Relaxed structures: P4/mmm MnIr(110) on I4/mmm Gd2BiO2(101)

4 cells of MnIr(110) on 2 of Gd2BiO2(101), with [1-10] along [010]; the film is strained by +0.6% and −2.3% in the plane and +0.9% along its normal. The learned potential PET-MAD placed the film on the substrate, for up to three pairs of terminations. DFT then relaxed up to 6 Å on each side of the interface, with the rest of the substrate held and the rest of the film rigid, and the same atoms of each slab alone.

The interface (8 Bi, 16 Gd, 24 Ir, 24 Mn and 16 O atoms), relaxed in r2SCAN+rVV10:
88
Lattice="3.8821 0 0 0 14.058 0 0 0 40.32" pbc="T T F"
O 3.878 0.632 7.342
O 1.937 7.662 7.342
Gd 1.937 1.556 7.791
Gd 3.878 8.585 7.791
Gd 1.938 6.052 8.966
Gd 3.879 13.081 8.966
O 1.937 0.037 9.24
O 3.878 7.066 9.24
Bi 3.866 3.372 9.851
Bi 1.925 10.401 9.851
O 1.939 6.543 11.079
O 3.88 13.572 11.079
Gd 1.938 0.564 11.481
Gd 3.879 7.593 11.481
Gd 1.941 4.843 12.592
Gd 0 11.872 12.592
O 0 5.927 12.903
O 1.941 12.956 12.903
Bi 0 2.144 13.836
Bi 1.941 9.173 13.836
O 1.941 5.391 14.769
O 0 12.419 14.769
Gd 0 6.474 15.08
Gd 1.941 13.503 15.08
Gd 1.959 3.732 16.326
Gd 3.864 10.76 16.325
O 0.013 4.825 16.604
O 1.928 11.853 16.603
Bi 0.156 1.097 17.729
Bi 1.788 8.127 17.721
O 1.973 4.304 18.517
O 3.85 11.329 18.516
Gd 0.04 5.374 18.774
Gd 1.901 12.397 18.774
Gd 1.947 2.966 20.358
Gd 3.876 9.988 20.357
O 0.019 3.946 20.477
O 1.922 10.969 20.474
Bi 3.095 0.043 21.195
Bi 2.707 7.07 21.194
Mn 2.889 5.159 23.215
Mn 2.911 12.186 23.213
Mn 2.934 1.752 23.294
Ir 1.003 3.421 23.324
Ir 0.91 6.995 23.266
Mn 2.868 8.782 23.293
Ir 0.917 10.45 23.327
Ir 1.01 14.022 23.267
Mn 0.964 1.691 25.218
Ir 2.88 3.467 25.228
Mn 0.947 5.228 25.18
Ir 2.887 6.963 25.196
Mn 0.955 8.72 25.219
Ir 2.922 10.496 25.229
Mn 0.973 12.257 25.181
Ir 2.915 13.992 25.196
Mn 2.901 1.698 27.15
Ir 0.946 3.465 27.16
Mn 2.894 5.223 27.163
Ir 0.952 6.972 27.168
Mn 2.901 8.727 27.15
Ir 0.974 10.494 27.16
Mn 2.908 12.252 27.164
Ir 0.967 14.001 27.168
Mn 0.96 1.704 29.107
Ir 2.901 3.461 29.107
Mn 0.96 5.218 29.107
Ir 2.901 6.976 29.107
Mn 0.96 8.733 29.107
Ir 2.901 10.49 29.107
Mn 0.96 12.248 29.107
Ir 2.901 14.005 29.107
Mn 2.901 1.704 31.054
Ir 0.96 3.461 31.054
Mn 2.901 5.218 31.054
Ir 0.96 6.976 31.054
Mn 2.901 8.733 31.054
Ir 0.96 10.49 31.054
Mn 2.901 12.248 31.054
Ir 0.96 14.005 31.054
Mn 0.96 1.704 33.002
Ir 2.901 3.461 33.002
Mn 0.96 5.218 33.002
Ir 2.901 6.976 33.002
Mn 0.96 8.733 33.002
Ir 2.901 10.49 33.002
Mn 0.96 12.248 33.002
Ir 2.901 14.005 33.002

The strained slab of P4/mmm MnIr(110) alone (24 Ir and 24 Mn atoms), relaxed in r2SCAN+rVV10:
48
Lattice="3.8821 0 0 0 14.058 0 0 0 23.04" pbc="T T F"
Mn 2.901 1.702 6.574
Mn 2.901 5.217 6.574
Mn 2.901 8.732 6.574
Mn 2.901 12.246 6.574
Ir 0.96 3.46 6.719
Ir 0.96 6.974 6.719
Ir 0.96 10.489 6.719
Ir 0.96 14.003 6.719
Mn 0.959 1.702 8.607
Ir 2.9 3.46 8.599
Mn 0.959 5.217 8.607
Ir 2.9 6.974 8.599
Mn 0.959 8.732 8.607
Ir 2.9 10.489 8.599
Mn 0.959 12.246 8.607
Ir 2.9 14.003 8.599
Mn 2.9 1.702 10.541
Mn 2.9 5.217 10.541
Mn 2.9 8.732 10.541
Mn 2.9 12.246 10.541
Ir 0.959 3.46 10.557
Ir 0.959 6.974 10.557
Ir 0.959 10.489 10.557
Ir 0.959 14.003 10.557
Mn 0.958 1.703 12.494
Ir 2.9 3.46 12.494
Mn 0.958 5.217 12.494
Ir 2.9 6.974 12.494
Mn 0.958 8.732 12.494
Ir 2.9 10.489 12.494
Mn 0.958 12.246 12.494
Ir 2.9 14.003 12.494
Mn 2.9 1.703 14.441
Ir 0.958 3.46 14.441
Mn 2.9 5.217 14.441
Ir 0.958 6.974 14.441
Mn 2.9 8.732 14.441
Ir 0.958 10.489 14.441
Mn 2.9 12.246 14.441
Ir 0.958 14.003 14.441
Mn 0.958 1.703 16.388
Ir 2.9 3.46 16.388
Mn 0.958 5.217 16.388
Ir 2.9 6.974 16.388
Mn 0.958 8.732 16.388
Ir 2.9 10.489 16.388
Mn 0.958 12.246 16.388
Ir 2.9 14.003 16.388

The interface (8 Bi, 16 Gd, 24 Ir, 24 Mn and 16 O atoms), relaxed in r2SCAN+rVV10:
88
Lattice="3.8821 0 0 0 14.058 0 0 0 40.32" pbc="T T F"
Gd 1.943 5.443 7.242
O 0 6.394 7.177
Gd 0.002 12.472 7.242
O 1.941 13.424 7.177
Bi 3.877 2.952 8.528
Bi 1.936 9.981 8.528
O 1.94 6.301 9.147
O 3.881 13.33 9.147
Gd 1.939 0.32 9.302
Gd 3.88 7.349 9.302
Gd 1.941 4.796 10.804
Gd 3.882 11.825 10.804
O 3.881 5.925 11.011
O 1.94 12.954 11.011
Bi 0 2.144 11.947
Bi 1.941 9.173 11.947
O 1.941 5.391 12.88
O 0 12.419 12.88
Gd 0 6.474 13.191
Gd 1.941 13.503 13.191
Gd 1.941 3.771 14.434
Gd 0 10.8 14.434
O 0 4.854 14.745
O 1.941 11.883 14.745
Bi 0.001 1.005 15.643
Bi 1.941 8.033 15.762
O 1.941 4.38 16.612
O 3.882 11.435 16.602
Gd 1.941 12.447 16.899
Gd 0.001 5.347 16.951
Gd 1.942 2.53 17.868
Gd 3.881 9.686 17.995
O 0.001 3.573 18.452
O 1.94 10.781 18.468
O 1.942 2.145 19.979
O 3.881 9.583 20.146
Gd 0.002 2.831 20.716
Gd 1.94 10.418 20.793
Bi 3.878 6.205 21.234
Bi 3.878 13.366 21.228
Ir 1.937 6.248 23.342
Mn 3.878 8.069 23.32
Ir 1.937 13.243 23.34
Mn 3.878 1.03 23.393
Mn 3.877 4.447 23.396
Mn 3.878 11.479 23.4
Ir 1.937 2.756 23.455
Ir 1.937 9.768 23.543
Mn 1.937 0.962 25.294
Mn 1.937 4.51 25.31
Ir 3.878 6.254 25.317
Mn 1.937 7.963 25.324
Mn 1.937 11.549 25.341
Ir 3.878 13.287 25.312
Ir 3.878 2.73 25.367
Ir 3.878 9.748 25.371
Mn 3.878 0.967 27.285
Ir 1.937 2.734 27.275
Mn 3.878 4.498 27.27
Ir 1.937 6.241 27.289
Mn 3.878 7.993 27.293
Ir 1.937 9.759 27.283
Mn 3.878 11.527 27.276
Ir 1.937 13.28 27.286
Mn 1.937 0.974 29.23
Ir 3.878 2.731 29.23
Mn 1.937 4.488 29.23
Ir 3.878 6.245 29.23
Mn 1.937 8.003 29.23
Ir 3.878 9.76 29.23
Mn 1.937 11.517 29.23
Ir 3.878 13.274 29.23
Mn 3.878 0.974 31.178
Ir 1.937 2.731 31.178
Mn 3.878 4.488 31.178
Ir 1.937 6.245 31.178
Mn 3.878 8.003 31.178
Ir 1.937 9.76 31.178
Mn 3.878 11.517 31.178
Ir 1.937 13.274 31.178
Mn 1.937 0.974 33.125
Ir 3.878 2.731 33.125
Mn 1.937 4.488 33.125
Ir 3.878 6.245 33.125
Mn 1.937 8.003 33.125
Ir 3.878 9.76 33.125
Mn 1.937 11.517 33.125
Ir 3.878 13.274 33.125

The interface (8 Bi, 16 Gd, 24 Ir, 24 Mn and 16 O atoms), relaxed in r2SCAN+rVV10:
88
Lattice="3.8821 0 0 0 14.058 0 0 0 38.4" pbc="T T F"
Bi 3.876 3.99 6.8
Bi 1.935 11.019 6.8
O 3.878 0.405 6.943
O 1.937 7.434 6.943
Gd 1.935 1.353 7.219
Gd 3.876 8.382 7.219
Gd 1.937 5.974 8.568
Gd 3.878 13.003 8.568
O 1.938 0.004 8.9
O 3.879 7.033 8.9
Bi 0.004 3.176 9.795
Bi 1.945 10.205 9.795
O 1.94 6.472 10.752
O 3.881 13.501 10.752
Gd 1.938 0.499 11.075
Gd 3.879 7.528 11.075
Gd 1.941 4.843 12.273
Gd 0 11.872 12.273
O 0 5.927 12.584
O 1.941 12.956 12.584
Bi 0 2.144 13.517
Bi 1.941 9.173 13.517
O 1.941 5.391 14.45
O 0 12.419 14.45
Gd 0 6.474 14.761
Gd 1.941 13.503 14.761
Gd 1.844 3.793 16.022
Gd 0.097 10.821 16.02
O 3.784 4.869 16.386
O 2.039 11.896 16.383
Bi 3.718 0.954 17.222
Bi 2.106 7.982 17.226
O 1.727 4.281 18.239
O 0.214 11.313 18.235
Gd 2.156 12.312 18.643
Gd 3.668 5.28 18.651
Gd 1.597 2.394 19.454
Gd 0.345 9.431 19.458
O 3.532 3.431 19.987
O 2.29 10.47 19.982
Mn 3.014 3.65 21.85
Mn 2.905 0.08 21.878
Mn 2.894 7.11 21.873
Mn 2.786 10.672 21.85
Ir 0.989 5.472 22.036
Ir 0.928 12.497 22.035
Ir 1.018 1.768 22.143
Ir 0.901 8.795 22.148
Ir 2.911 1.863 23.947
Mn 0.982 3.617 23.907
Ir 2.916 5.321 23.931
Ir 2.887 8.892 23.949
Mn 0.935 10.646 23.907
Ir 2.883 12.349 23.93
Mn 0.955 0.051 24
Mn 0.962 7.08 24.003
Mn 2.899 0.076 25.879
Ir 0.96 1.837 25.901
Mn 2.905 3.589 25.894
Ir 0.965 5.337 25.907
Mn 2.9 7.105 25.881
Ir 0.957 8.867 25.902
Mn 2.894 10.618 25.895
Ir 0.953 12.366 25.906
Mn 0.959 0.073 27.836
Ir 2.9 1.83 27.836
Mn 0.959 3.588 27.836
Ir 2.9 5.345 27.836
Mn 0.959 7.102 27.836
Ir 2.9 8.859 27.836
Mn 0.959 10.617 27.836
Ir 2.9 12.374 27.836
Mn 2.9 0.073 29.784
Ir 0.959 1.83 29.784
Mn 2.9 3.588 29.784
Ir 0.959 5.345 29.784
Mn 2.9 7.102 29.784
Ir 0.959 8.859 29.784
Mn 2.9 10.617 29.784
Ir 0.959 12.374 29.784
Mn 0.959 0.073 31.731
Ir 2.9 1.83 31.731
Mn 0.959 3.588 31.731
Ir 2.9 5.345 31.731
Mn 0.959 7.102 31.731
Ir 2.9 8.859 31.731
Mn 0.959 10.617 31.731
Ir 2.9 12.374 31.731
